Relaxed structures: ZnTe/MgS on Zn0.575Cd0.425Se(110)

Each layer is strained to the substrate's lattice, and an alloy is one quasirandom cell.

Bulk ZnTe, strained in its (110) plane (ZnTe), relaxed in r2SCAN+rVV10:
{"group": "Imm2", "cell": {"a": 4.134, "b": 4.444, "c": 5.846}, "sites": [["Te", "2b", 0, 0.5, 0.2429], ["Zn", "2a", 0, 0, 0.0071]]}

Bulk MgS, strained in its (110) plane (MgS), relaxed in r2SCAN+rVV10:
{"group": "Imm2", "cell": {"a": 3.879, "b": 4.134, "c": 5.846}, "sites": [["Mg", "2a", 0, 0, 0.2555], ["S", "2b", 0, 0.5, 0.4944]]}

A superlattice of the two layers (8 Mg, 8 S, 8 Te and 8 Zn atoms), relaxed in r2SCAN:
32
Lattice="4.1338 0 0 0 5.846 0 0 0 33.2944" pbc="T T T"
Zn 4.131 0.188 1.034
Te 2.064 4.461 1.122
Te 4.132 1.558 3.289
Zn 2.065 3.115 3.356
Zn 4.133 0.189 5.521
Te 2.066 4.49 5.568
Te 0.001 1.564 7.756
Zn 2.068 3.109 7.789
Zn 0.002 0.185 9.977
Te 2.069 4.485 10.013
Te 0.003 1.564 12.203
Zn 2.07 3.111 12.249
Zn 0.003 0.19 14.418
Te 2.07 4.478 14.485
Te 0.002 1.536 16.654
Zn 2.069 3.11 16.742
S 2.068 4.312 18.764
Mg 0.001 5.655 18.823
S 0 1.357 20.725
Mg 2.067 2.74 20.67
S 2.066 4.268 22.615
Mg 4.133 5.67 22.652
S 4.133 1.349 24.584
Mg 2.066 2.75 24.558
S 2.066 4.272 26.495
Mg 4.133 5.673 26.521
Mg 2.066 2.747 28.426
S 4.132 1.346 28.463
S 2.065 4.281 30.352
Mg 4.132 5.662 30.407
S 4.132 1.39 32.31
Mg 2.065 2.732 32.251
